Relaxed structures from a DFT study of Ca on Si's site in GeSi3 (P-4m2)

They can include metastable forms and reference structures, such as a clean host or a free molecule. Learned potentials proposed many of the starting structures, and made any amorphous part.

A periodic cell (CaGe12Si35), relaxed in r2SCAN:
48
Lattice="-3.8855 -7.7711 -5.4926 3.8855 -7.7711 5.4926 -7.7711 3.8855 5.4926" pbc="T T T"
Ca -3.111 -6.113 -3.585
Si -5.857 -5.831 -2.763
Si -1.964 -9.674 -2.739
Si -1.992 -11.647 -1.434
Si -5.909 -7.733 -1.403
Si -5.934 -3.916 -1.395
Si -2.019 -3.828 -1.382
Si -1.898 -7.836 -1.278
Ge -0.043 -3.905 -0.05
Ge -3.936 -7.756 -0.012
Ge -7.851 -3.888 0.011
Ge -3.968 -3.879 0
Ge 0.011 -7.957 0.114
Si -0.051 -9.96 1.421
Si -3.917 -9.724 1.359
Si -0.052 -5.894 1.38
Si -7.812 -5.82 1.406
Si -3.917 -5.818 1.391
Si -7.734 -1.906 1.369
Si -3.88 -1.943 1.395
Si -0.026 -1.837 1.418
Si -1.998 -9.761 2.74
Si 1.9 -9.761 2.691
Si -5.857 -9.68 2.689
Si -5.857 -5.785 2.717
Si -1.976 -5.833 2.736
Si 1.879 -5.809 2.702
Si -5.822 -1.921 2.73
Si -1.965 -1.914 2.747
Si -8.601 -1.905 3.573
Si -5.863 -11.627 4.024
Si 1.806 -7.783 3.992
Si -5.892 -7.739 4.028
Si -1.982 -7.792 4.058
Si -5.89 -3.873 4.087
Si -1.971 -3.878 4.064
Si -5.849 0.035 4.055
Ge -7.816 -8.001 5.406
Ge -3.946 -7.766 5.434
Ge -0.064 -7.781 5.484
Ge -3.925 -3.883 5.464
Ge -0.037 -3.901 5.47
Ge -3.938 -0.001 5.508
Si -3.923 -5.833 6.855
Si -0.012 -5.831 6.887
Si -3.94 -1.954 6.878
Si -1.973 -5.821 8.184
Ge -3.995 -4.011 10.751

A periodic cell (CaGe12Si35), relaxed in r2SCAN:
48
Lattice="-3.8855 -7.7711 -5.4926 3.8855 -7.7711 5.4926 -7.7711 3.8855 5.4926" pbc="T T T"
Si -5.791 -5.81 -2.765
Si -1.996 -5.804 -2.794
Si -1.976 -11.584 -1.393
Si -5.847 -7.699 -1.377
Si -1.928 -7.69 -1.391
Si -5.836 -3.907 -1.393
Si -1.948 -3.911 -1.408
Ge -7.765 -7.758 0.042
Ge -3.884 -7.732 0.01
Ge -0.013 -7.701 0.029
Ge -3.877 -3.853 0.007
Ge -0.009 -3.859 0.022
Ge -3.893 -11.633 0.064
Ge -7.73 -3.839 0.072
Ca -0.019 -13.833 0.541
Si -3.891 -9.667 1.436
Si -7.751 -5.812 1.425
Si -3.862 -5.792 1.41
Si -3.85 -1.937 1.433
Si -0.046 -9.609 1.496
Si -0.012 -5.799 1.458
Si -7.761 -1.923 1.512
Si 0.012 -1.933 1.547
Si 1.905 -9.742 2.742
Si -5.852 -9.681 2.783
Si -1.983 -9.69 2.821
Si -9.67 -5.759 2.781
Si -5.799 -5.785 2.751
Si -1.948 -5.797 2.802
Si 1.954 -5.798 2.801
Si -5.787 -1.922 2.776
Si -1.952 -1.899 2.818
Si -5.739 -11.68 4.074
Si 1.869 -7.813 4.061
Si -5.782 -7.717 4.109
Si -1.942 -7.743 4.143
Si -5.828 -3.862 4.124
Si -1.944 -3.851 4.14
Si -5.814 0.018 4.121
Ge -7.763 3.026 4.989
Ge -7.769 -7.29 5.324
Ge -3.894 -3.869 5.537
Ge -3.872 -7.767 5.566
Ge 0.001 -7.758 5.554
Si -3.913 -5.812 6.925
Si 0.023 -5.818 6.949
Si -3.902 -1.923 6.933
Si -1.938 -5.843 8.219

A periodic cell (CaGe12Si35, charge -1, atomic moments summing to 0.5 μB), relaxed in r2SCAN:
48
Lattice="-3.8855 -7.7711 -5.4926 3.8855 -7.7711 5.4926 -7.7711 3.8855 5.4926" pbc="T T T"
Ca -3.171 -5.95 -3.513
Si -1.957 -9.679 -2.717
Si -5.897 -5.826 -2.737
Si -1.965 -11.65 -1.42
Si -5.915 -7.726 -1.387
Si -5.919 -3.921 -1.387
Si -1.907 -7.833 -1.298
Si -1.941 -3.815 -1.328
Ge -3.929 -7.755 -0.002
Ge -7.843 -3.872 0.005
Ge -3.94 -3.861 0.001
Ge 0.009 -7.873 0.099
Ge -0.011 -3.784 0.066
Si -0.041 -9.884 1.418
Si -3.912 -9.716 1.377
Si -7.813 -5.815 1.403
Si -3.896 -5.805 1.388
Si -0.026 -5.827 1.386
Si -7.757 -1.905 1.359
Si -3.889 -1.929 1.417
Si -0.009 -1.79 1.439
Si 1.9 -9.76 2.718
Si -5.851 -9.708 2.712
Si -5.843 -5.802 2.709
Si -1.956 -5.82 2.745
Si 1.888 -5.829 2.738
Si -5.857 -1.923 2.747
Si -1.987 -9.754 2.759
Si -1.96 -1.894 2.761
Si -8.587 -1.919 3.571
Si -5.862 -11.675 4.019
Si 1.87 -7.802 4.027
Si -5.882 -7.747 4.028
Si -1.962 -7.781 4.065
Si -5.881 -3.886 4.077
Si -1.964 -3.866 4.074
Si -5.872 0.036 4.084
Ge -7.796 -7.917 5.433
Ge -3.936 -7.758 5.434
Ge -0.026 -7.782 5.482
Ge -3.925 -3.886 5.474
Ge -0.02 -3.891 5.478
Ge -3.943 -0.01 5.523
Si -3.927 -5.839 6.867
Si -0.018 -5.837 6.877
Si -3.94 -1.961 6.897
Si -1.963 -5.841 8.179
Ge -3.947 -3.844 10.834

A periodic cell (CaGe12Si35, charge -1, atomic moments summing to 0.5 μB), relaxed in r2SCAN:
48
Lattice="-3.8855 -7.7711 -5.4926 3.8855 -7.7711 5.4926 -7.7711 3.8855 5.4926" pbc="T T T"
Ca -4.66 -5.871 -3.633
Si -1.941 -5.787 -2.736
Si -6.962 -5.82 -1.95
Si -1.874 -11.634 -1.485
Si -5.819 -7.825 -1.365
Si -1.849 -7.732 -1.43
Si -1.873 -3.889 -1.397
Si -5.824 -3.815 -1.36
Ge -3.808 -11.642 -0.072
Ge -3.811 -7.76 -0.034
Ge -3.831 -3.861 -0.011
Ge -7.753 -3.79 0.058
Si 0.043 -9.787 1.342
Si -3.839 -9.716 1.348
Si -7.722 -5.811 1.36
Si -3.84 -5.817 1.372
Si 0.045 -5.833 1.379
Si -3.864 -1.934 1.401
Si 0.063 -1.878 1.36
Si -7.778 -1.869 1.473
Si -5.772 -9.728 2.699
Si -1.898 -9.721 2.693
Si -9.66 -5.781 2.711
Si -5.78 -5.818 2.707
Si -1.896 -5.833 2.722
Si -5.805 -1.928 2.748
Si -1.893 -1.932 2.705
Si -5.733 -11.67 4.027
Si -5.758 -7.775 4.02
Si -1.895 -7.787 4.048
Si 1.981 -7.828 4.021
Si -1.886 -3.883 4.046
Si -5.778 -3.882 4.059
Si -5.777 0.001 4.073
Ge -7.694 -7.826 5.378
Ge 0.061 -7.807 5.446
Ge -3.839 -7.782 5.465
Ge -7.709 -3.907 5.482
Ge -3.836 -3.891 5.465
Ge -3.873 -0.055 5.543
Ge -7.716 0.03 5.493
Si -3.868 -5.84 6.848
Si -0.015 -5.835 6.796
Si -3.873 -2.006 6.921
Si -5.807 -5.88 8.183
Si -1.907 -5.843 8.179
Si -5.816 -1.971 8.232
Ge -3.811 -3.875 10.836

A periodic cell (CaGe24Si71, charge +2), relaxed in r2SCAN:
96
Lattice="7.7711 0 -10.9852 3.8855 11.6566 -5.4926 7.7711 3.8855 10.9852" pbc="T T T"
Si 9.714 7.766 -12.379
Si 13.599 11.635 -12.399
Si 9.737 11.516 -12.314
Ge 11.665 7.765 -10.992
Ge 11.69 11.648 -10.959
Ge 7.858 0.144 -10.83
Si 11.644 5.826 -9.596
Si 7.771 5.904 -9.588
Si 11.662 9.699 -9.578
Si 15.535 13.622 -9.57
Ca 7.005 2.649 -9.517
Si 7.742 9.718 -9.526
Si 9.779 1.87 -8.259
Si 9.714 5.819 -8.256
Si 9.718 9.697 -8.243
Si 13.596 9.705 -8.237
Si 13.6 13.599 -8.229
Si 9.671 3.849 -6.952
Si 5.844 7.757 -6.894
Si 9.71 7.757 -6.897
Si 13.582 7.769 -6.897
Si 9.713 11.646 -6.913
Si 5.806 11.651 -6.856
Si 13.598 11.652 -6.901
Si 5.765 3.918 -6.795
Ge 7.773 3.864 -5.485
Ge 11.64 3.873 -5.512
Ge 7.78 7.758 -5.492
Ge 11.647 7.77 -5.496
Ge 7.787 11.63 -5.509
Ge 11.652 11.672 -5.518
Ge 15.535 11.659 -5.498
Si 3.883 1.946 -4.097
Si 7.77 1.937 -4.076
Si 7.778 5.821 -4.09
Si 11.65 5.829 -4.095
Si 3.896 5.904 -4.095
Si 7.778 9.704 -4.086
Si 11.627 9.734 -4.119
Si 15.53 9.722 -4.093
Si 3.907 9.751 -4.106
Si 11.65 13.605 -4.105
Si 15.533 13.594 -4.085
Si 5.821 1.933 -2.754
Si 5.835 5.822 -2.754
Si 5.835 9.686 -2.753
Si 13.56 9.77 -2.788
Si 9.722 13.591 -2.751
Si 13.585 13.611 -2.758
Si 17.491 13.556 -2.781
Si 9.722 5.811 -2.748
Si 13.606 5.813 -2.75
Si 9.716 9.705 -2.743
Si 2.092 3.873 -1.515
Si 13.571 7.806 -1.47
Si 5.847 3.88 -1.418
Si 9.721 3.883 -1.392
Si 5.838 7.759 -1.408
Si 9.718 7.755 -1.406
Si 9.702 11.656 -1.408
Si 13.569 11.682 -1.405
Si 13.664 3.934 -1.325
Ge 15.65 8.296 -0.441
Ge 3.926 3.876 0.004
Ge 7.774 3.891 -0.005
Ge 11.673 3.875 0.008
Ge 7.771 7.773 -0.001
Ge 11.664 7.778 0.017
Ge 7.786 11.669 0.016
Ge 11.639 11.676 0.008
Ge 15.517 11.732 -0.025
Ge 15.507 15.528 0.013
Si 3.897 1.922 1.374
Si 7.713 5.836 1.391
Si 11.547 5.81 1.421
Si 7.758 9.717 1.399
Si 11.625 9.73 1.401
Si 11.637 13.616 1.419
Si 5.795 5.825 2.747
Si 9.692 9.737 2.748
Si 13.567 9.69 2.724
Si 9.615 5.844 2.764
Si 9.717 13.646 2.78
Si 13.572 13.596 2.772
Si 12.914 5.741 3.307
Si 5.807 3.88 4.075
Si 9.688 3.889 4.084
Si 9.675 7.798 4.09
Si 9.706 11.683 4.089
Ge 7.75 3.884 5.493
Ge 7.74 7.779 5.494
Ge 11.663 11.693 5.465
Ge 11.561 7.821 5.555
Si 7.765 5.835 6.886
Si 9.708 5.775 8.215
Si 9.719 9.745 8.207

A periodic cell (CaGe24Si71, charge -1, atomic moments summing to 0.5 μB), relaxed in r2SCAN:
96
Lattice="7.7711 0 -10.9852 3.8855 11.6566 -5.4926 7.7711 3.8855 10.9852" pbc="T T T"
Si 9.712 5.856 -13.728
Si 9.696 7.786 -12.373
Si 9.725 11.584 -12.35
Si 13.653 11.672 -12.399
Ge 7.758 7.792 -10.958
Ge 11.656 7.767 -10.993
Ge 11.703 11.657 -10.994
Ge 7.771 0.153 -10.907
Ge 7.757 11.629 -10.948
Si 7.779 5.81 -9.627
Si 11.631 5.824 -9.589
Si 11.657 9.712 -9.588
Si 15.536 13.593 -9.586
Si 7.747 9.692 -9.53
Ca 7.118 2.234 -9.094
Si 9.769 1.92 -8.244
Si 9.699 5.798 -8.241
Si 5.805 9.723 -8.208
Si 9.717 9.705 -8.233
Si 13.597 9.706 -8.235
Si 13.598 13.597 -8.241
Si 9.763 3.839 -6.904
Si 5.829 7.765 -6.897
Si 9.716 7.752 -6.905
Si 13.585 7.768 -6.887
Si 5.78 11.66 -6.859
Si 9.695 11.659 -6.902
Si 13.594 11.656 -6.897
Si 5.766 3.96 -6.795
Ge 7.798 3.869 -5.501
Ge 11.658 3.907 -5.46
Ge 3.894 7.795 -5.491
Ge 7.776 7.77 -5.498
Ge 11.647 7.771 -5.48
Ge 7.758 11.667 -5.493
Ge 11.642 11.677 -5.512
Ge 15.541 11.654 -5.495
Si 3.88 1.948 -4.085
Si 7.766 1.939 -4.088
Si 7.777 5.827 -4.099
Si 11.682 5.844 -4.058
Si 3.877 5.907 -4.051
Si 7.765 9.719 -4.093
Si 11.631 9.743 -4.112
Si 15.533 9.72 -4.084
Si 3.893 9.768 -4.14
Si 11.674 13.607 -4.081
Si 15.546 13.601 -4.089
Si 5.822 1.941 -2.751
Si 5.814 9.723 -2.762
Si 13.564 9.741 -2.778
Si 9.734 13.597 -2.75
Si 17.502 13.577 -2.779
Si 1.943 1.923 -2.741
Si 5.84 5.832 -2.743
Si 9.719 5.823 -2.745
Si 13.615 5.827 -2.723
Si 9.705 9.716 -2.749
Si 13.612 13.6 -2.743
Si 1.985 3.901 -1.451
Si 5.833 3.888 -1.404
Si 9.715 3.886 -1.397
Si 13.659 3.87 -1.395
Si 5.832 7.787 -1.414
Si 9.712 7.771 -1.406
Si 13.624 7.817 -1.444
Si 9.711 11.657 -1.398
Si 13.6 11.661 -1.395
Ge 15.591 7.831 -0.136
Ge 3.892 3.872 -0.002
Ge 7.771 3.888 0.004
Ge 11.683 3.867 -0.025
Ge 7.764 7.775 0
Ge 11.679 7.792 -0.025
Ge 7.778 11.63 0.02
Ge 11.652 11.664 0.001
Si 3.908 1.946 1.425
Si 7.707 5.838 1.402
Si 11.56 5.83 1.36
Si 7.783 9.703 1.427
Si 11.648 9.718 1.403
Si 11.646 13.604 1.413
Si 9.649 5.831 2.734
Si 13.605 9.71 2.719
Si 9.694 13.603 2.743
Si 5.786 5.822 2.751
Si 9.717 9.712 2.765
Si 12.603 5.806 3.454
Si 5.817 3.883 4.098
Si 9.71 3.892 4.09
Si 9.703 7.773 4.101
Si 9.718 11.665 4.095
Ge 7.766 3.886 5.495
Ge 7.758 7.771 5.498
Ge 11.589 7.834 5.585
Si 7.773 5.831 6.903

A periodic cell (CaGe24Si71, charge -2), relaxed in r2SCAN:
96
Lattice="7.7711 0 -10.9852 3.8855 11.6566 -5.4926 7.7711 3.8855 10.9852" pbc="T T T"
Si 9.743 9.724 -13.736
Si 9.711 7.779 -12.394
Si 9.702 11.675 -12.399
Si 13.614 11.666 -12.401
Ge 11.656 7.779 -10.994
Ge 7.782 7.887 -10.954
Ge 11.658 11.657 -11.006
Ge 7.764 0.128 -10.929
Ca 7.772 2.797 -10.034
Si 11.636 5.831 -9.59
Si 7.767 5.925 -9.55
Si 11.664 9.722 -9.587
Si 7.771 9.8 -9.55
Si 15.536 13.59 -9.607
Si 9.758 1.918 -8.236
Si 5.818 5.799 -8.216
Si 9.714 5.805 -8.22
Si 5.838 9.712 -8.239
Si 9.725 9.728 -8.233
Si 13.607 9.715 -8.239
Si 5.786 3.832 -6.891
Si 9.75 3.835 -6.896
Si 5.83 7.768 -6.908
Si 9.714 7.767 -6.901
Si 13.593 7.77 -6.896
Si 5.781 11.613 -6.872
Si 9.704 11.673 -6.897
Si 13.605 11.664 -6.9
Ge 3.9 0.035 -5.491
Ge 3.884 3.934 -5.463
Ge 7.771 3.876 -5.52
Ge 11.659 3.912 -5.475
Ge 3.904 7.818 -5.496
Ge 7.77 7.764 -5.494
Ge 11.651 7.778 -5.49
Ge 15.55 11.65 -5.491
Ge 7.757 11.666 -5.495
Ge 11.649 11.682 -5.513
Si 7.767 1.941 -4.102
Si 3.879 1.972 -4.098
Si 7.788 5.813 -4.097
Si 11.685 5.841 -4.07
Si 3.906 5.888 -4.104
Si 7.761 9.715 -4.096
Si 11.628 9.745 -4.121
Si 15.54 9.707 -4.079
Si 3.887 9.784 -4.136
Si 11.705 13.607 -4.087
Si 15.569 13.601 -4.09
Si 9.713 1.947 -2.758
Si 5.821 1.951 -2.758
Si 1.976 5.836 -2.764
Si 5.843 5.835 -2.755
Si 5.811 9.728 -2.764
Si 9.703 9.719 -2.755
Si 13.564 9.712 -2.765
Si 9.766 13.596 -2.758
Si 1.957 1.892 -2.738
Si 9.729 5.825 -2.745
Si 13.613 5.784 -2.729
Si 13.634 13.603 -2.739
Si 2.025 3.862 -1.451
Si 13.643 3.834 -1.395
Si 5.835 3.889 -1.407
Si 9.736 3.882 -1.398
Si 13.525 7.747 -1.44
Si 5.827 7.784 -1.42
Si 9.708 7.773 -1.406
Si 9.717 11.657 -1.402
Si 13.611 11.655 -1.398
Ge 15.545 8.914 -0.829
Ge 3.911 3.857 0.03
Ge 7.782 3.891 -0.005
Ge 11.682 3.892 0.001
Ge 11.631 7.738 0.03
Ge 7.76 7.778 -0.003
Ge 7.762 11.634 -0.003
Ge 11.662 11.656 -0.001
Si 7.73 5.833 1.401
Si 7.791 9.708 1.417
Si 11.661 9.707 1.403
Si 11.653 13.592 1.411
Si 3.921 1.923 1.456
Si 11.627 5.806 1.458
Si 5.798 5.823 2.747
Si 9.665 5.825 2.736
Si 13.563 5.807 2.748
Si 9.689 13.584 2.73
Si 9.727 9.701 2.763
Si 5.83 3.877 4.095
Si 9.719 3.895 4.095
Si 9.722 7.759 4.101
Si 9.726 11.655 4.089
Ge 7.776 3.882 5.499
Ge 7.77 7.773 5.49
Si 7.782 5.829 6.902

A periodic cell (CaGe24Si71), relaxed in r2SCAN:
96
Lattice="7.7711 0 -10.9852 3.8855 11.6566 -5.4926 7.7711 3.8855 10.9852" pbc="T T T"
Si 9.709 7.769 -12.373
Si 13.615 11.691 -12.419
Si 9.739 11.527 -12.321
Ge 11.658 7.769 -10.977
Ge 11.702 11.649 -10.97
Ge 7.744 0.18 -10.886
Si 11.632 5.823 -9.581
Si 7.785 5.885 -9.564
Si 11.652 9.708 -9.569
Si 15.524 13.586 -9.588
Ca 7.096 2.589 -9.46
Si 7.735 9.722 -9.519
Si 9.659 1.951 -8.28
Si 9.719 5.806 -8.208
Si 9.707 9.711 -8.223
Si 13.592 9.703 -8.226
Si 13.594 13.594 -8.229
Si 9.754 3.833 -6.893
Si 5.836 7.753 -6.885
Si 9.704 7.763 -6.886
Si 13.582 7.765 -6.883
Si 13.587 11.649 -6.889
Si 9.685 11.658 -6.89
Si 5.782 3.913 -6.793
Si 5.762 11.634 -6.835
Ge 7.802 3.866 -5.483
Ge 11.656 3.901 -5.456
Ge 7.771 7.766 -5.475
Ge 11.643 7.768 -5.478
Ge 7.746 11.662 -5.482
Ge 11.634 11.673 -5.503
Ge 15.534 11.651 -5.489
Si 3.881 1.939 -4.087
Si 7.762 1.931 -4.074
Si 7.772 5.817 -4.083
Si 11.667 5.837 -4.061
Si 3.886 5.904 -4.075
Si 7.755 9.716 -4.079
Si 11.618 9.732 -4.109
Si 15.53 9.706 -4.085
Si 3.893 9.779 -4.149
Si 11.647 13.598 -4.081
Si 15.535 13.588 -4.078
Si 5.801 9.731 -2.754
Si 13.56 9.741 -2.776
Si 17.49 9.737 -2.757
Si 17.504 13.561 -2.781
Si 5.817 1.941 -2.74
Si 5.83 5.837 -2.738
Si 9.717 5.819 -2.733
Si 13.604 5.794 -2.727
Si 9.701 9.711 -2.735
Si 9.708 13.593 -2.742
Si 13.589 13.593 -2.745
Si 2.079 3.867 -1.492
Si 13.574 7.785 -1.454
Si 13.649 3.847 -1.385
Si 5.832 3.886 -1.401
Si 9.717 3.879 -1.387
Si 5.823 7.789 -1.41
Si 9.706 7.76 -1.392
Si 9.698 11.653 -1.391
Si 13.58 11.655 -1.394
Ge 15.634 8.283 -0.417
Ge 3.917 3.862 0.032
Ge 7.769 3.881 0.004
Ge 11.679 3.858 -0.009
Ge 7.755 7.774 0.011
Ge 11.662 7.773 0.02
Ge 7.748 11.642 0.002
Ge 11.641 11.659 0.009
Ge 15.524 11.722 0.004
Ge 15.52 15.523 0.017
Si 3.862 1.926 1.447
Si 7.7 5.826 1.401
Si 11.548 5.796 1.408
Si 7.763 9.712 1.415
Si 11.633 9.716 1.412
Si 11.639 13.592 1.422
Si 13.578 9.692 2.74
Si 9.679 13.593 2.74
Si 5.785 5.82 2.763
Si 9.62 5.827 2.754
Si 9.696 9.714 2.764
Si 13.568 13.595 2.785
Si 12.887 5.748 3.308
Si 5.812 3.874 4.102
Si 9.696 3.877 4.091
Si 9.697 7.772 4.098
Si 9.709 11.661 4.094
Ge 7.758 3.875 5.503
Ge 7.755 7.762 5.501
Ge 11.659 11.694 5.483
Ge 11.59 7.821 5.569
Si 7.767 5.82 6.904
Si 9.712 5.767 8.239

A periodic cell (CaGe24Si71, charge -1, atomic moments summing to 0.4 μB), relaxed in r2SCAN:
96
Lattice="7.7711 0 -10.9852 3.8855 11.6566 -5.4926 7.7711 3.8855 10.9852" pbc="T T T"
Si 9.696 7.795 -12.383
Si 13.654 11.673 -12.399
Si 9.665 11.596 -12.325
Ge 7.764 0.065 -10.967
Ge 7.773 3.828 -10.976
Ge 7.764 7.79 -10.967
Ge 11.651 7.775 -10.996
Ge 11.683 11.677 -11.005
Ge 7.717 11.619 -10.91
Si 7.77 5.813 -9.641
Si 11.626 5.831 -9.588
Si 11.655 9.723 -9.599
Si 15.529 13.591 -9.598
Si 7.74 9.684 -9.53
Ca 7.285 1.959 -8.963
Si 9.686 5.823 -8.25
Si 9.925 1.95 -8.182
Si 9.717 9.716 -8.238
Si 13.593 9.719 -8.239
Si 9.776 3.878 -6.894
Si 5.81 7.768 -6.892
Si 9.715 7.764 -6.903
Si 13.582 7.778 -6.892
Si 5.786 11.661 -6.881
Si 9.699 11.664 -6.904
Si 13.591 11.665 -6.899
Si 5.788 3.969 -6.83
Ge 7.802 3.876 -5.505
Ge 3.877 7.759 -5.479
Ge 7.767 7.783 -5.504
Ge 11.646 7.777 -5.481
Ge 7.755 11.667 -5.506
Ge 11.642 11.674 -5.506
Ge 15.539 11.66 -5.499
Ge 3.838 3.921 -5.42
Ge 11.666 3.922 -5.449
Si 3.893 9.738 -4.152
Si 3.868 1.944 -4.069
Si 7.759 1.946 -4.087
Si 7.774 5.836 -4.105
Si 11.685 5.854 -4.051
Si 7.762 9.726 -4.097
Si 11.639 9.738 -4.106
Si 15.534 9.725 -4.09
Si 11.696 13.607 -4.088
Si 15.551 13.605 -4.094
Si 3.862 5.867 -4.043
Si 9.708 1.949 -2.752
Si 5.812 9.732 -2.768
Si 9.703 9.726 -2.753
Si 13.574 9.734 -2.77
Si 9.76 13.607 -2.758
Si 17.504 13.597 -2.778
Si 1.929 1.956 -2.728
Si 5.817 1.953 -2.745
Si 5.836 5.842 -2.747
Si 9.716 5.838 -2.749
Si 13.614 5.85 -2.713
Si 17.469 9.731 -2.727
Si 13.623 13.605 -2.743
Si 1.908 3.911 -1.396
Si 5.822 3.899 -1.405
Si 9.71 3.893 -1.407
Si 13.643 3.866 -1.417
Si 5.829 7.795 -1.415
Si 9.705 7.782 -1.407
Si 13.648 7.823 -1.415
Si 9.705 11.665 -1.404
Si 13.602 11.663 -1.403
Ge 3.873 3.892 -0.013
Ge 7.766 3.888 -0.003
Ge 11.678 3.867 -0.033
Ge 7.762 7.778 0.002
Ge 11.677 7.805 -0.039
Ge 7.773 11.623 0.025
Ge 11.651 11.665 -0.005
Si 11.548 5.839 1.33
Si 3.962 1.95 1.388
Si 7.701 5.832 1.397
Si 7.783 9.699 1.432
Si 11.645 9.719 1.401
Si 11.645 13.604 1.404
Si 5.781 5.835 2.75
Si 9.641 5.835 2.729
Si 13.604 9.735 2.712
Si 9.687 13.6 2.728
Si 9.717 9.712 2.766
Si 13.576 13.607 2.773
Si 12.638 5.843 3.381
Si 5.813 3.889 4.091
Si 9.702 3.891 4.089
Si 9.705 7.771 4.096
Si 9.714 11.665 4.089
Ge 7.757 3.893 5.492
Ge 7.759 7.775 5.495
Si 7.766 5.834 6.902

A periodic cell (CaGe12Si35, charge -2), relaxed in r2SCAN:
48
Lattice="-3.8855 -7.7711 -5.4926 3.8855 -7.7711 5.4926 -7.7711 3.8855 5.4926" pbc="T T T"
Si -1.943 -9.616 -2.729
Si -5.848 -5.786 -2.729
Si -1.916 -5.742 -2.672
Si -1.932 -11.558 -1.431
Si -5.878 -7.694 -1.38
Si -1.902 -7.672 -1.384
Si -5.88 -3.871 -1.395
Si -1.916 -3.832 -1.373
Ge -3.866 -11.631 0.004
Ge -7.799 -7.755 0.042
Ge -3.883 -7.729 -0.011
Ge -3.89 -3.84 -0.012
Ge -0.002 -7.834 0.056
Ge -0.012 -3.936 0.073
Ge -7.78 -3.811 0.064
Ca 0.083 -14.378 0.898
Si -0.034 -9.823 1.354
Si -3.884 -9.674 1.391
Si -0.015 -5.897 1.439
Si -7.778 -5.788 1.412
Si -3.872 -5.776 1.389
Si -3.859 -1.916 1.418
Si -0.004 -1.958 1.459
Si -7.774 -1.882 1.497
Si -1.95 -9.704 2.748
Si 1.879 -9.72 2.708
Si -5.832 -9.596 2.745
Si -5.803 -5.74 2.732
Si -1.954 -5.815 2.78
Si 1.917 -5.76 2.769
Si -5.798 -1.866 2.761
Si -1.942 -1.892 2.798
Si -5.786 -11.559 4.045
Si 1.862 -7.753 4.025
Si -1.955 -7.766 4.111
Si -5.863 -7.655 4.074
Si -1.939 -3.857 4.104
Si -5.844 -3.82 4.093
Si -5.851 0.074 4.107
Ge -7.78 2.766 4.673
Ge -7.794 -7.841 5.454
Ge -3.912 -7.76 5.503
Ge -0.004 -7.736 5.524
Ge -3.895 -3.866 5.494
Si -3.922 -5.804 6.889
Si -0.005 -5.797 6.926
Si -3.913 -1.927 6.918
Si -1.97 -5.768 8.22

A periodic cell (CaGe24Si71, charge -2), relaxed in r2SCAN:
96
Lattice="7.7711 0 -10.9852 3.8855 11.6566 -5.4926 7.7711 3.8855 10.9852" pbc="T T T"
Si 9.71 9.744 -13.707
Si 9.708 7.78 -12.399
Si 9.664 11.718 -12.382
Si 13.623 11.702 -12.392
Ge 11.648 7.783 -10.989
Ge 11.646 11.676 -11.016
Ge 7.744 3.801 -10.942
Ca 7.81 1.138 -10.065
Si 7.757 5.787 -9.624
Si 11.627 5.838 -9.588
Si 7.777 9.677 -9.611
Si 11.659 9.741 -9.594
Si 15.509 13.59 -9.625
Si 9.68 5.823 -8.256
Si 5.853 9.712 -8.261
Si 9.711 9.717 -8.255
Si 9.759 1.974 -8.216
Si 5.837 5.827 -8.242
Si 13.601 9.724 -8.247
Si 5.898 11.689 -6.954
Si 5.812 3.867 -6.918
Si 9.721 3.891 -6.897
Si 5.815 7.772 -6.896
Si 9.701 7.774 -6.916
Si 13.589 7.783 -6.9
Si 9.7 11.67 -6.906
Si 13.598 11.675 -6.904
Ge 3.896 3.855 -5.502
Ge 7.761 3.893 -5.513
Ge 11.639 3.913 -5.486
Ge 3.886 7.674 -5.456
Ge 7.763 7.77 -5.501
Ge 11.638 7.782 -5.51
Ge 7.779 11.696 -5.464
Ge 11.647 11.674 -5.512
Ge 15.546 11.666 -5.502
Si 3.875 1.937 -4.1
Si 7.754 1.956 -4.098
Si 3.881 5.751 -4.058
Si 7.771 5.831 -4.091
Si 11.665 5.858 -4.081
Si 3.883 9.639 -4.053
Si 7.763 9.722 -4.098
Si 11.637 9.737 -4.113
Si 15.533 9.736 -4.086
Si 11.694 13.609 -4.084
Si 15.561 13.616 -4.094
Si 5.81 1.955 -2.754
Si 9.7 1.953 -2.763
Si 1.946 5.838 -2.75
Si 9.706 9.724 -2.752
Si 13.569 9.738 -2.77
Si 1.945 2.005 -2.742
Si 5.831 5.822 -2.738
Si 9.716 5.841 -2.745
Si 13.595 5.898 -2.742
Si 5.834 9.736 -2.735
Si 13.627 13.613 -2.746
Si 13.511 3.928 -1.457
Si 1.88 3.945 -1.381
Si 5.809 3.891 -1.389
Si 9.707 3.895 -1.402
Si 5.823 7.784 -1.404
Si 9.717 7.785 -1.395
Si 13.625 7.841 -1.396
Si 9.711 11.669 -1.402
Si 13.603 11.67 -1.409
Ge 3.853 3.884 -0.001
Ge 7.762 3.886 -0.001
Ge 11.63 3.926 0.025
Ge 7.767 7.772 0.001
Ge 11.667 7.775 0.001
Ge 7.762 11.622 -0.001
Ge 15.552 11.622 -0.016
Ge 11.656 11.669 -0.002
Ge 15.526 15.514 0.019
Si 7.729 5.832 1.408
Si 7.791 9.708 1.422
Si 11.658 9.725 1.408
Si 11.645 13.617 1.41
Si 3.91 1.976 1.462
Si 11.628 5.86 1.457
Si 5.872 1.954 2.739
Si 5.792 5.832 2.743
Si 9.665 5.835 2.737
Si 13.578 5.843 2.73
Si 9.665 13.613 2.716
Si 9.723 9.711 2.766
Si 5.816 3.895 4.095
Si 9.709 3.903 4.092
Si 9.71 7.768 4.102
Si 9.722 11.673 4.092
Ge 11.642 14.421 4.671
Ge 7.763 3.893 5.489
Ge 7.761 7.787 5.494
Si 7.77 5.844 6.898
